Relaxed structures: MgI2 on PtSTe

In the stack, the two sheets are strained by up to about 3% to share a cell.

The stack (I14Mg7Pt9S9Te9), relaxed in r2SCAN+rVV10:
48
Lattice="11.1328 0 0 -5.5664 9.6413 0 0 0 23.9335" pbc="T T F"
S -0.002 2.141 6.976
S 3.707 2.141 6.973
S 7.425 2.143 6.972
S -1.854 5.361 6.976
S 1.855 5.355 6.976
S 5.567 5.361 6.974
S -3.712 8.572 6.976
S 0.003 8.568 6.974
S 3.716 8.567 6.976
Pt 0 0 8.207
Pt 3.712 -0.001 8.202
Pt 7.427 -0.001 8.202
Pt -1.855 3.217 8.204
Pt 1.853 3.212 8.205
Pt 5.566 3.215 8.197
Pt -3.711 6.431 8.205
Pt 0.002 6.428 8.208
Pt 3.712 6.427 8.206
Te 1.86 1.068 9.68
Te 5.573 1.072 9.663
Te 9.278 1.079 9.677
Te -0.001 4.286 9.685
Te 3.708 4.278 9.673
Te 7.416 4.289 9.67
Te -1.851 7.499 9.683
Te 1.859 7.5 9.682
Te 5.564 7.498 9.684
I 5.074 1.089 13.617
I 1.105 2.472 13.596
I 8.271 3.836 13.604
I 4.294 5.229 13.6
I 0.305 6.596 13.591
I -3.665 7.975 13.591
I 3.487 9.343 13.598
Mg 0.304 0.163 15.262
Mg 7.465 1.549 15.271
Mg 3.499 2.935 15.264
Mg -0.494 4.299 15.266
Mg 6.667 5.673 15.269
Mg 2.689 7.049 15.27
Mg -1.284 8.434 15.272
I 2.693 0.631 16.915
I 9.853 2.005 16.916
I 5.878 3.385 16.918
I 1.901 4.761 16.915
I -2.076 6.139 16.915
I 5.082 7.516 16.916
I 1.106 8.893 16.916
